Relaxed structures from a DFT study of one Kr atom in organosilicate glass (SiCOH) with one methyl group to three Si (modelled as Si30C10O55H30)

They can include metastable forms, forms that only their symmetry keeps from distorting, and reference structures, such as a clean host or a free molecule. Many lattices were held, and may come from another functional. Learned potentials proposed many of the starting structures, and made any amorphous part.

A cell of the film with one added Kr (10 C, 30 H, 1 Kr, 55 O and 30 Si atoms), relaxed in r2SCAN+rVV10:
126
Lattice="11.9512 -0.0943 0.067 -0.0942 12.1278 0.0674 0.0664 0.0679 11.9111" pbc="T T T"
O 2.606 5.838 0.12
Si 2.772 2.347 0.194
Si 9.554 11.705 0.273
O 2.991 10.631 0.394
O 8.827 3.551 0.605
C 7.873 11.035 0.561
Si 8.414 5.127 0.667
O 3.496 1.043 0.826
O 9.773 6.03 0.828
H 7.921 9.994 0.896
O 1.859 2.993 1.343
O 0.366 6.849 1.264
H 7.326 11.615 1.311
Kr 5.173 8.315 1.379
O 11.588 4.277 1.481
Si 2.756 11.79 1.496
O 10.509 11.514 1.592
O 1.153 12.018 1.635
Si 11.079 5.782 1.742
H 6.329 4.952 1.924
O 11.533 1.789 2.099
Si 0.479 3.211 2.12
C 7.319 5.379 2.118
Si 11.78 0.206 2.262
H 7.196 6.44 2.347
H 7.741 4.887 3.002
H 4.291 2.524 3.055
H 9.75 8.591 3.056
H 4.535 11.076 3.053
C 3.454 11.24 3.101
H 5.302 1.085 3.235
O 10.665 5.954 3.295
H 2.987 10.28 3.349
H 8.635 10.953 3.35
H 11.484 8.494 3.395
H 6.004 2.688 3.46
C 5.108 2.08 3.634
O 0.853 3.579 3.64
H 10.647 10.031 3.553
C 10.546 8.961 3.711
H 5.49 5.95 3.824
H 8.048 0.343 3.888
H 3.234 11.935 3.916
O 11.697 12.026 3.914
H 7.029 10.967 4.092
C 8.037 11.395 4.149
H 4.791 7.293 4.728
O 2.718 5.035 4.772
C 5.247 6.303 4.828
Si 10.579 5.666 4.886
Si 1.274 4.344 4.994
O 10.791 2.017 5.139
O 9.633 4.379 5.193
Si 11.417 0.525 5.286
Si 4.751 2.124 5.437
O 0.131 5.436 5.353
H 6.183 6.406 5.388
Si 10.203 8.583 5.474
O 9.954 6.965 5.622
Si 4.094 5.148 5.653
O 3.308 1.469 5.848
Si 8.74 11.07 5.825
O 8.309 2.201 5.922
O 4.754 3.683 5.893
Si 9.742 2.949 5.951
O 8.92 9.451 6.044
O 10.232 11.698 6.037
O 0.81 0.697 6.11
O 1.404 3.283 6.208
O 5.868 1.299 6.273
H 4.451 8.979 6.39
O 11.508 8.97 6.365
Si 1.906 1.788 6.586
Si 7.369 1.258 6.864
O 7.785 11.835 6.913
H 4.3 10.63 7.012
O 3.699 5.69 7.12
C 4.462 9.585 7.301
O 10.255 3.138 7.469
H 5.458 9.508 7.747
Si 0.073 9.166 7.814
O 1.688 9.221 7.786
O 1.273 5.982 8.121
H 5.896 6.705 8.123
O 2.057 1.7 8.194
O 7.428 1.864 8.346
H 7.656 6.563 8.311
Si 2.859 6.01 8.433
Si 3.157 9.04 8.464
O 11.432 10.384 8.611
O 11.492 7.797 8.73
C 6.715 6.738 8.845
Si 10.68 3.667 8.932
O 10.754 5.285 8.928
O 3.298 7.483 8.939
H 5.087 0.518 9.017
Si 0.023 6.412 9.069
H 4.141 1.989 9.235
O 0.204 3.235 9.269
H 6.759 7.744 9.274
Si 1.08 1.898 9.477
O 6.364 3.998 9.524
O 0.055 0.665 9.587
C 4.98 1.417 9.634
Si 6.539 2.378 9.616
O 3.177 4.944 9.606
O 3.23 9.895 9.846
O 9.609 3.178 10.015
Si 11.617 11.142 10.02
Si 6.515 5.489 10.173
H 4.738 1.086 10.646
O 0.516 6.42 10.61
O 1.958 1.997 10.818
O 0.885 10.605 10.793
O 10.279 11.01 10.907
O 7.422 2.072 10.953
Si 3.735 5.066 11.129
O 5.187 5.764 11.106
O 7.791 5.595 11.17
Si 2.282 9.896 11.154
Si 8.93 2.527 11.328
H 7.364 11.131 11.541
O 3.91 3.558 11.707
O 1.973 8.401 11.667
O 9.743 1.236 11.81
Si 1.406 6.915 11.867

A cell of the film with one added Kr (10 C, 30 H, 1 Kr, 55 O and 30 Si atoms), relaxed in r2SCAN+rVV10:
126
Lattice="11.9512 -0.0943 0.067 -0.0942 12.1278 0.0674 0.0664 0.0679 11.9111" pbc="T T T"
O 2.632 5.869 0.081
Si 2.78 2.377 0.174
Si 9.577 11.708 0.308
O 3.007 10.632 0.38
O 8.77 3.581 0.601
Si 8.399 5.169 0.613
C 7.907 11.03 0.651
O 3.504 1.069 0.791
O 9.78 6.027 0.822
H 7.956 9.991 0.991
O 1.883 3.035 1.33
O 0.38 6.795 1.267
H 7.378 11.62 1.405
O 11.552 4.227 1.488
O 10.625 11.469 1.545
Si 2.86 11.792 1.498
Si 11.078 5.747 1.741
H 6.302 4.947 1.828
O 1.278 11.959 1.817
C 7.233 5.502 1.989
O 11.613 1.73 2.091
Si 0.496 3.19 2.114
H 6.985 6.565 2.058
Si 11.849 0.152 2.295
H 4.888 11.337 2.789
H 7.664 5.186 2.945
C 3.812 11.28 2.978
H 9.592 8.584 3.096
H 5.32 1.325 3.208
H 4.248 2.731 3.156
H 3.571 10.236 3.196
O 10.67 5.927 3.296
H 11.337 8.451 3.331
H 8.621 10.959 3.367
H 10.548 10.005 3.542
H 5.953 2.925 3.593
O 0.851 3.558 3.637
C 5.08 2.268 3.699
C 10.433 8.936 3.704
H 5.476 5.75 3.812
H 8.056 0.353 3.921
H 3.572 11.873 3.864
O 11.629 11.976 3.941
H 7.009 10.991 4.093
C 8.024 11.4 4.166
Kr 2.081 8.193 4.341
H 4.995 7.165 4.748
O 2.723 4.964 4.802
C 5.321 6.123 4.826
Si 10.574 5.634 4.886
Si 1.264 4.3 5.004
O 10.772 1.982 5.167
O 9.623 4.348 5.186
Si 11.38 0.483 5.316
H 6.284 6.103 5.347
O 0.123 5.397 5.36
Si 4.711 2.129 5.497
Si 10.148 8.556 5.478
O 9.943 6.932 5.625
Si 4.081 5.108 5.704
O 3.278 1.411 5.833
Si 8.704 11.043 5.844
O 8.284 2.176 5.922
Si 9.718 2.925 5.96
O 0.781 0.644 6.129
O 4.659 3.64 6.099
O 8.862 9.42 6.053
O 10.194 11.666 6.082
O 1.37 3.228 6.21
O 5.843 1.27 6.275
H 4.478 8.928 6.441
O 11.439 8.973 6.374
Si 1.883 1.736 6.587
Si 7.344 1.234 6.868
O 7.743 11.806 6.926
H 4.247 10.605 6.962
O 3.676 5.813 7.096
C 4.433 9.584 7.315
O 10.211 3.134 7.482
O 1.651 9.2 7.74
Si 0.038 9.158 7.812
H 5.413 9.568 7.802
O 1.252 5.98 8.122
H 5.869 6.685 8.063
O 2.055 1.664 8.194
H 7.632 6.533 8.212
O 7.42 1.843 8.345
Si 2.837 6.046 8.431
Si 3.105 9.056 8.46
O 11.438 10.378 8.636
O 11.465 7.788 8.733
C 6.705 6.721 8.766
Si 10.668 3.654 8.938
O 10.735 5.274 8.943
H 5.051 0.547 8.987
O 3.244 7.513 8.98
Si 0.002 6.405 9.074
H 4.137 2.029 9.246
O 0.208 3.236 9.231
H 6.767 7.734 9.178
Si 1.075 1.899 9.468
O 6.385 3.99 9.51
C 4.967 1.432 9.626
Si 6.54 2.37 9.615
O 3.198 4.959 9.572
O 11.991 0.582 9.66
O 3.131 9.94 9.822
O 9.633 3.142 10.047
Si 11.59 11.158 10.036
Si 6.534 5.496 10.119
H 4.725 1.082 10.631
O 0.509 6.418 10.61
O 1.946 2.023 10.813
O 0.832 10.645 10.87
O 10.223 11.052 10.882
O 7.421 2.052 10.95
Si 3.759 5.089 11.095
O 7.837 5.627 11.083
O 5.217 5.779 11.069
Si 2.237 9.918 11.168
Si 8.917 2.523 11.356
H 7.383 11.126 11.641
O 3.922 3.581 11.676
O 1.929 8.421 11.678
O 9.721 1.251 11.905
Si 1.405 6.916 11.86

A cell of the film with one added Kr (10 C, 30 H, 1 Kr, 55 O and 30 Si atoms), relaxed in r2SCAN+rVV10:
126
Lattice="11.9512 -0.0943 0.067 -0.0942 12.1278 0.0674 0.0664 0.0679 11.9111" pbc="T T T"
O 2.612 5.876 0.097
Si 2.765 2.369 0.204
Si 9.617 11.766 0.345
O 3.016 10.638 0.428
O 8.7 3.59 0.594
Si 8.342 5.182 0.582
C 7.919 11.139 0.642
O 9.731 6.032 0.789
O 3.488 1.077 0.864
H 7.932 10.09 0.955
O 1.82 3.036 1.314
O 0.338 6.788 1.275
H 7.416 11.727 1.414
O 11.488 4.229 1.478
Si 2.814 11.797 1.542
O 10.585 11.489 1.636
Si 11.018 5.752 1.726
H 6.245 4.969 1.81
O 1.221 11.991 1.772
C 7.171 5.538 1.95
H 6.913 6.6 1.988
Si 0.451 3.217 2.121
O 11.57 1.757 2.17
Si 11.828 0.182 2.346
H 7.608 5.255 2.914
H 4.368 2.587 3.028
H 9.816 8.599 3.04
H 4.691 11.099 2.983
C 3.613 11.244 3.098
H 5.366 1.144 3.247
O 10.585 5.934 3.276
H 8.771 11.013 3.337
H 11.536 8.447 3.427
H 3.175 10.273 3.358
H 6.068 2.744 3.486
C 5.163 2.142 3.635
O 0.833 3.632 3.624
H 10.745 10.012 3.554
C 10.605 8.948 3.715
H 5.496 6.032 3.842
H 8.246 0.439 3.852
H 3.428 11.924 3.933
H 7.135 11.119 4
O 11.687 12.007 3.998
C 8.163 11.487 4.109
O 2.704 5.076 4.736
H 4.683 7.361 4.667
C 5.192 6.405 4.823
Si 10.546 5.683 4.877
Si 1.256 4.401 4.971
O 10.777 2.029 5.171
O 9.628 4.391 5.235
O 0.117 5.5 5.316
Si 11.414 0.545 5.355
Si 4.757 2.2 5.426
H 6.095 6.585 5.414
Si 10.201 8.596 5.469
Si 4.065 5.213 5.633
O 9.922 6.984 5.614
O 3.295 1.565 5.805
Si 8.757 11.107 5.812
O 4.766 3.765 5.868
O 8.294 2.225 5.968
Si 9.733 2.961 5.992
O 8.911 9.482 5.994
O 10.233 11.732 6.138
O 0.815 0.754 6.162
O 1.375 3.349 6.196
O 5.837 1.364 6.3
H 4.419 8.98 6.423
O 11.477 8.986 6.398
Si 1.911 1.869 6.582
Si 7.341 1.261 6.874
O 7.728 11.832 6.856
H 4.245 10.63 7.046
O 3.628 5.717 7.1
C 4.422 9.587 7.334
O 10.252 3.138 7.509
H 6.128 5.762 7.744
Si 0.039 9.168 7.849
O 1.653 9.21 7.829
H 5.42 9.528 7.777
O 1.223 5.996 8.129
O 2.105 1.805 8.189
H 7.679 6.44 8.271
O 7.414 1.79 8.382
Si 2.811 6.011 8.433
C 6.625 6.317 8.543
Si 3.125 9.03 8.502
H 6.17 7.307 8.605
O 11.434 7.798 8.748
O 11.419 10.384 8.664
Si 10.671 3.667 8.974
O 10.716 5.287 8.975
O 3.266 7.47 8.967
H 4.228 1.573 9.185
Si 11.934 6.326 9.157
H 5.29 0.166 9.3
O 0.209 3.266 9.303
Kr 8.049 9.399 9.381
O 0.1 0.692 9.526
Si 1.112 1.94 9.469
O 3.135 4.927 9.591
Si 6.552 2.191 9.709
O 6.294 3.794 9.701
C 5.055 1.138 9.751
O 3.21 9.875 9.886
Si 11.64 11.192 10.039
O 9.611 3.156 10.059
Si 6.48 5.362 10.103
O 0.5 6.442 10.621
H 4.726 0.943 10.772
O 1.983 1.988 10.818
O 0.905 10.678 10.836
O 10.31 11.114 10.942
O 7.507 1.882 10.992
O 7.788 5.619 11.038
O 5.178 5.768 11.029
Si 3.72 5.078 11.103
Si 2.273 9.914 11.201
Si 8.946 2.511 11.382
H 7.393 11.284 11.638
O 3.9 3.582 11.714
O 1.905 8.435 11.728
Si 1.384 6.924 11.884
O 9.845 1.313 11.952

A cell of the film with one added Kr (10 C, 30 H, 1 Kr, 55 O and 30 Si atoms), relaxed in r2SCAN+rVV10:
126
Lattice="11.9512 -0.0943 0.067 -0.0942 12.1278 0.0674 0.0664 0.0679 11.9111" pbc="T T T"
O 9.402 1.067 0.108
O 2.629 5.86 0.099
Si 2.816 2.364 0.205
O 3.027 10.664 0.34
Si 9.557 11.607 0.38
O 8.74 3.56 0.612
Si 8.393 5.157 0.614
O 3.567 1.064 0.811
O 9.787 6.002 0.804
C 8.063 10.627 0.83
H 7.19 11.259 1.02
O 0.378 6.82 1.286
O 1.925 3.012 1.374
O 11.606 4.247 1.456
Si 2.883 11.791 1.49
O 10.677 11.472 1.564
Si 11.084 5.747 1.73
H 8.25 10.025 1.721
H 6.294 4.989 1.841
O 1.304 12.008 1.792
C 7.24 5.519 1.995
O 11.609 1.759 2.059
Si 0.518 3.204 2.111
H 7.021 6.59 2.059
Si 11.882 0.19 2.294
H 4.82 11.116 2.86
H 7.664 5.197 2.953
H 9.801 8.56 3.012
C 3.738 11.192 2.999
H 4.238 2.651 3.103
H 5.28 1.224 3.203
H 3.36 10.184 3.21
O 10.646 5.9 3.28
H 8.862 11.239 3.336
H 11.522 8.467 3.402
H 5.955 2.827 3.493
H 10.684 10.009 3.514
O 0.833 3.57 3.645
C 5.071 2.196 3.651
C 10.576 8.941 3.685
H 8.108 0.503 3.948
H 5.512 5.925 3.875
H 7.197 11.062 3.901
H 3.532 11.813 3.874
O 11.686 12.044 3.947
C 8.157 11.548 4.107
O 2.724 5.008 4.755
H 4.819 7.287 4.759
Si 10.576 5.657 4.88
C 5.253 6.288 4.872
Si 1.269 4.342 4.99
O 10.791 2.017 5.204
O 9.646 4.376 5.241
Si 11.421 0.525 5.33
O 0.139 5.453 5.337
Si 10.17 8.582 5.438
Si 4.737 2.158 5.458
H 6.178 6.379 5.45
O 9.927 6.964 5.585
Si 4.069 5.152 5.679
Si 8.754 11.099 5.792
O 3.303 1.479 5.862
O 8.872 9.467 5.948
O 8.302 2.221 5.956
Si 9.741 2.953 6.01
O 4.73 3.698 5.98
O 0.817 0.695 6.145
O 10.249 11.686 6.089
O 1.392 3.289 6.215
H 4.015 9.043 6.232
O 5.864 1.307 6.252
O 11.424 8.974 6.389
Si 1.905 1.799 6.607
Si 7.357 1.251 6.86
O 7.768 11.829 6.871
O 3.604 5.726 7.112
H 4.312 10.572 7.067
C 4.3 9.483 7.194
H 5.315 9.158 7.434
O 10.224 3.138 7.539
Si -0.027 9.123 7.843
O 1.583 9.149 7.807
H 5.868 6.75 8.082
O 2.059 1.72 8.214
O 1.186 5.934 8.161
H 7.636 6.656 8.236
O 7.409 1.807 8.361
Si 2.778 5.988 8.448
Si 3.063 8.995 8.455
H 4.778 0.952 8.668
O 11.371 7.736 8.722
O 11.377 10.345 8.667
C 6.701 6.805 8.788
Si 10.65 3.605 9.025
O 3.209 7.455 8.982
O 10.687 5.226 9.086
Si 11.9 6.288 9.188
H 6.722 7.81 9.219
H 4.079 2.412 9.349
O 0.202 3.218 9.312
O 6.444 4.06 9.409
C 4.848 1.657 9.501
Si 1.094 1.892 9.507
O 0.083 0.645 9.602
Si 6.503 2.436 9.565
O 3.152 4.915 9.6
Kr 6.454 10.739 9.717
O 3.148 9.891 9.808
O 9.632 2.996 10.103
Si 6.543 5.534 10.099
Si 11.59 11.138 10.053
H 4.632 1.102 10.417
O 0.507 6.474 10.635
O 1.965 2 10.856
O 7.303 2.116 10.95
O 0.835 10.59 10.857
O 10.233 11.067 10.912
O 5.207 5.771 11.036
Si 3.75 5.081 11.105
O 7.829 5.626 11.088
Si 2.261 9.904 11.16
Si 8.82 2.464 11.401
O 3.94 3.584 11.706
O 1.984 8.423 11.729
Si 1.418 6.931 11.888
H 7.883 10.01 11.928

A cell of the film with one added Kr (10 C, 30 H, 1 Kr, 55 O and 30 Si atoms), relaxed in r2SCAN+rVV10:
126
Lattice="11.9512 -0.0943 0.067 -0.0942 12.1278 0.0674 0.0664 0.0679 11.9111" pbc="T T T"
O 9.69 1.286 0.074
Si 2.754 2.283 0.134
O 2.693 5.828 0.178
O 2.952 10.65 0.308
Si 9.556 11.8 0.334
Si 8.434 5.307 0.573
C 7.861 11.144 0.591
O 8.711 3.694 0.683
O 9.883 6.071 0.667
O 3.482 1.029 0.866
H 7.889 10.099 0.918
O 1.807 2.98 1.218
O 0.432 6.766 1.307
H 7.313 11.728 1.335
O 11.531 4.216 1.419
Si 2.75 11.745 1.479
H 6.384 6.165 1.635
O 10.519 11.519 1.629
Si 11.087 5.74 1.689
O 1.158 11.98 1.697
C 7.415 5.993 1.946
Si 0.483 3.208 2.078
O 11.566 1.77 2.192
H 7.843 6.956 2.242
Si 11.79 0.185 2.325
Kr 4.567 4.329 2.414
H 7.413 5.346 2.829
H 4.552 10.884 2.925
H 4.716 1.565 3.009
H 9.842 8.651 3.002
C 3.48 11.077 3.023
O 10.576 5.872 3.224
H 2.984 10.116 3.207
H 11.529 8.357 3.446
H 8.883 10.98 3.352
H 6.312 2.07 3.573
O 0.93 3.67 3.551
H 10.856 9.973 3.599
C 10.627 8.917 3.717
H 8.213 0.356 3.818
C 5.429 1.473 3.828
H 5.742 0.429 3.894
H 7.215 10.958 3.921
H 3.306 11.714 3.893
H 5.271 6.594 4.022
O 11.669 11.993 3.975
C 8.2 11.41 4.086
O 2.672 5.193 4.802
Si 10.508 5.623 4.829
Si 1.269 4.403 4.944
C 5.246 6.448 5.103
O 10.782 2.006 5.203
O 9.592 4.335 5.21
Si 11.41 0.513 5.346
O 0.068 5.433 5.294
H 6.263 6.219 5.439
Si 4.813 2.034 5.463
O 4.765 3.652 5.524
O 9.855 6.924 5.541
Si 10.161 8.534 5.45
Si 4.086 5.122 5.625
H 4.954 7.396 5.567
O 3.327 1.458 5.832
Si 8.752 11.066 5.809
O 8.297 2.179 6.021
Si 9.727 2.935 6.016
O 8.89 9.438 5.989
O 0.825 0.703 6.133
O 1.418 3.292 6.112
O 10.23 11.693 6.126
H 4.152 9.472 6.18
O 11.424 8.861 6.413
Si 1.925 1.817 6.55
O 5.83 1.444 6.586
O 7.713 11.793 6.847
Si 7.381 1.23 6.98
O 3.691 5.314 7.178
C 4.31 9.826 7.203
H 4.184 10.915 7.196
O 10.235 3.148 7.535
H 5.344 9.608 7.489
O 1.591 9.261 7.793
Si -0.016 9.125 7.854
H 5.818 6.529 8.005
O 1.259 5.983 8.092
O 2.088 1.783 8.159
H 7.583 6.49 8.183
Si 2.855 5.967 8.365
Si 3.102 9.07 8.358
O 7.573 1.701 8.504
O 3.369 7.481 8.611
O 11.273 10.319 8.633
C 6.637 6.631 8.718
O 11.489 7.764 8.825
Si 10.67 3.651 9.008
O 10.774 5.264 9.002
Si 0.052 6.38 9.113
H 6.627 7.653 9.111
H 5.22 0.363 9.153
H 4.215 1.806 9.266
O 0.191 3.19 9.327
O 0.09 0.601 9.445
Si 1.09 1.856 9.436
O 6.412 3.904 9.491
O 3.12 5.034 9.645
C 5.065 1.29 9.714
Si 6.603 2.291 9.689
O 3.201 9.785 9.815
Si 11.57 11.126 9.996
O 9.607 3.206 10.121
Si 6.53 5.421 10.091
O 0.609 6.36 10.632
H 4.818 1.008 10.739
O 0.833 10.528 10.737
O 1.962 1.829 10.784
O 10.264 11.149 10.937
O 7.846 5.633 11.024
O 7.427 2.09 11.08
Si 3.752 5.037 11.124
O 5.236 5.67 11.082
Si 2.246 9.851 11.114
Si 8.912 2.613 11.457
O 3.869 3.48 11.568
H 7.37 11.258 11.562
O 1.978 8.374 11.701
Si 1.465 6.869 11.906

A cell of the film with one added Kr (10 C, 30 H, 1 Kr, 55 O and 30 Si atoms), relaxed in r2SCAN+rVV10:
126
Lattice="11.9512 -0.0943 0.067 -0.0942 12.1278 0.0674 0.0664 0.0679 11.9111" pbc="T T T"
O 2.675 5.889 0.128
Si 2.805 2.407 0.194
Si 9.546 11.737 0.259
O 8.939 3.668 0.439
O 3.041 10.666 0.393
C 7.866 11.062 0.545
Si 8.481 5.225 0.556
O 3.512 1.092 0.825
O 9.825 6.124 0.832
H 7.917 10.023 0.885
O 1.89 3.07 1.333
O 0.428 6.882 1.278
H 7.308 11.642 1.284
O 11.595 4.322 1.51
Si 2.778 11.831 1.484
O 10.501 11.563 1.581
O 1.168 12.031 1.588
H 6.416 4.807 1.785
Si 11.121 5.841 1.755
C 7.301 5.432 1.947
O 11.571 1.816 2.043
H 6.966 6.472 2.026
Si 0.503 3.244 2.108
Si 11.802 0.232 2.225
Kr 8.239 1.947 2.825
H 7.759 5.145 2.9
H 5.094 1.356 3.148
H 4.567 11.191 3.055
C 3.478 11.298 3.094
H 9.632 8.586 3.166
H 3.875 2.63 3.273
O 10.719 6.021 3.313
H 3.056 10.314 3.33
H 11.382 8.606 3.413
H 8.344 10.954 3.41
H 5.587 3.016 3.466
O 0.876 3.557 3.64
H 10.455 10.084 3.623
C 4.823 2.264 3.686
O 11.843 -0.072 3.808
C 10.432 9.008 3.782
H 5.587 5.553 3.861
H 3.217 11.972 3.915
H 7.045 11.851 4.216
H 7.074 10.086 4.28
C 7.704 10.984 4.295
H 4.965 7.039 4.572
O 2.733 4.977 4.832
C 5.348 6.041 4.809
Si 10.611 5.666 4.89
Si 1.284 4.287 5.016
O 10.791 2.011 5.112
O 9.637 4.381 5.127
Si 11.38 0.504 5.242
O 0.143 5.38 5.375
H 6.276 6.152 5.379
Si 4.671 2.085 5.511
Si 10.212 8.577 5.557
Si 4.099 5.072 5.728
O 10.01 6.95 5.673
O 3.28 1.323 5.925
Si 9.762 2.966 5.92
Si 8.656 10.975 5.882
O 10.131 11.67 5.863
O 8.336 2.213 5.968
O 0.726 0.634 6.144
O 4.63 3.588 6.138
O 5.897 1.258 6.181
O 1.406 3.195 6.202
O 8.952 9.396 6.24
H 4.494 8.941 6.414
O 11.553 8.984 6.383
Si 1.862 1.693 6.613
Si 7.367 1.26 6.862
H 4.319 10.621 6.95
O 7.801 11.843 6.976
O 3.734 5.802 7.119
C 4.496 9.595 7.293
O 10.341 3.222 7.4
H 5.491 9.554 7.744
Si 0.112 9.204 7.833
O 1.724 9.273 7.793
O 1.308 6.01 8.138
H 5.869 6.777 8.073
O 2.02 1.633 8.219
H 7.634 6.694 8.248
O 7.364 1.886 8.332
Si 2.894 6.066 8.449
Si 3.191 9.087 8.473
O 11.465 10.43 8.618
C 6.691 6.836 8.789
O 11.543 7.837 8.763
H 4.955 0.728 8.918
Si 10.72 3.701 8.889
O 10.789 5.32 8.958
O 3.311 7.537 8.976
Si 0.063 6.445 9.093
H 6.707 7.842 9.219
H 4.095 2.209 9.325
O 0.232 3.263 9.258
Si 1.077 1.913 9.506
O 6.415 4.088 9.473
C 4.924 1.566 9.622
Si 6.52 2.465 9.598
O 3.242 4.994 9.609
O 11.986 0.607 9.739
O 3.264 9.958 9.843
O 9.608 3.132 9.885
Si 11.629 11.163 10.047
Si 6.559 5.581 10.118
H 4.719 1.148 10.61
O 0.569 6.445 10.63
O 1.978 2.06 10.826
O 0.911 10.628 10.803
O 7.41 2.156 10.932
O 10.283 11.007 10.919
Si 3.801 5.118 11.133
O 7.882 5.724 11.054
O 5.258 5.812 11.106
Si 8.947 2.567 11.242
Si 2.321 9.936 11.156
H 7.367 11.151 11.519
O 3.959 3.607 11.712
O 2.022 8.44 11.668
O 9.72 1.265 11.764
Si 1.464 6.953 11.878

A cell of the film with one added Kr (10 C, 30 H, 1 Kr, 55 O and 30 Si atoms), relaxed in r2SCAN+rVV10:
126
Lattice="12.0529 -0.1665 0.149 -0.1665 11.8521 0.194 0.1479 0.1981 12.4905" pbc="T T T"
O 10.388 0.068 0.24
O 3.804 9.124 0.513
H 2.846 3.984 0.568
C 8.264 9.511 0.567
H 9.341 9.664 0.641
O 4.237 1.226 0.697
Si 8.746 5.401 0.744
Si 2.644 1.556 0.764
H 10.158 7.383 0.997
H 7.778 10.394 0.988
O 5.638 7.315 1.127
O 6.66 2.168 1.184
C 2.312 3.301 1.238
H 1.241 3.525 1.173
H 7.989 8.657 1.19
O 9.323 2.141 1.431
Si 10.123 0.761 1.674
Si 5.465 1.219 1.721
H 2.751 6.394 1.726
C 9.739 6.629 1.67
Si 4.405 8.208 1.717
O 1.925 0.522 1.826
O 8.017 4.369 1.776
Si 7.94 2.781 1.975
H 10.568 6.1 2.146
O 5.874 11.565 2.134
H 2.645 3.5 2.262
O 11.502 1.07 2.467
C 3.125 7.118 2.456
H 9.168 7.138 2.453
O 9.029 11.609 2.709
H 2.279 7.709 2.817
Si 0.746 0.469 2.938
O 5.006 9.17 2.887
O 4.921 1.755 3.163
H 11.738 7.743 3.15
H 3.538 6.56 3.303
Si 5.726 10.513 3.37
O 7.784 2.408 3.526
O 0.132 10.801 3.479
O 7.209 10.173 3.94
Kr 11.147 4.048 4.071
Si 8.605 10.974 4.128
C 11.723 7.91 4.229
O 1.231 1.196 4.296
H 0.649 7.797 4.484
O 4.863 11.267 4.532
Si 4.939 1.023 4.619
Si 11.36 9.657 4.647
O 9.754 9.955 4.591
H 10.975 7.24 4.665
O 8.588 0.348 4.989
Si 7.784 1.762 4.995
O 3.632 1.443 5.425
O 6.249 1.507 5.444
H 6.356 7.776 5.467
Si 2.029 1.483 5.684
H 1.769 3.935 5.713
O 8.508 2.828 5.941
H 6.962 6.186 5.968
H 5.222 6.514 5.983
C 6.207 6.953 6.173
O 11.812 9.956 6.172
C 1.522 3.102 6.378
H 0.442 3.114 6.559
O 1.731 0.32 6.77
H 11.953 6.654 7.021
H 2.023 3.261 7.338
Si 8.925 3.227 7.437
O 9.719 4.633 7.408
H 0.741 5.454 7.627
Si 11.323 10.097 7.699
C 0.043 6.275 7.81
Si 6.339 7.54 7.908
O 3.198 10.284 7.923
O 10.503 11.473 7.896
O 9.878 2.06 8.05
O 7.771 8.292 8.128
O 10.376 8.854 8.08
O 5.169 8.617 8.229
Si 1.922 11.228 8.211
O 8.106 0.073 8.274
O 7.58 3.338 8.323
H 3.667 4.623 8.341
Si 9.643 0.529 8.527
H 0.499 6.964 8.527
O 0.61 10.293 8.47
Si 10.494 5.471 8.589
O 6.214 6.281 8.938
Si 9.165 8.208 8.935
Si 4.465 9.908 8.869
O 5.441 11.202 8.88
H 3.107 6.127 9.089
O 9.539 6.655 9.161
O 2.427 0.264 9.34
C 3.6 5.17 9.287
Si 6.745 11.833 9.582
O 10.699 4.434 9.814
Si 7.171 2.995 9.857
O 6.63 1.473 9.954
H 2.968 4.589 9.967
Si 5.287 5.425 9.966
O 9.851 0.435 10.132
O 5.999 3.998 10.286
O 9.038 9.014 10.333
O 3.962 9.564 10.363
H 1.33 7.975 10.623
O 0.231 0.333 10.672
Si 1.824 0.233 10.846
O 8.497 3.182 10.774
O 7.189 10.89 10.804
Si 10.003 3.715 11.074
Si 10.914 0.851 11.271
O 6.652 8.385 11.251
Si 7.837 9.506 11.333
O 10.976 2.461 11.409
O 5.214 6.214 11.397
H 2.533 6.987 11.479
C 1.944 7.908 11.528
O 2.278 1.496 11.735
Si 3.02 9.396 11.672
O 2.079 10.721 11.789
Si 6.345 7.084 12.161
O 9.924 4.769 12.288
O 7.724 6.258 12.325
H 1.263 7.835 12.383
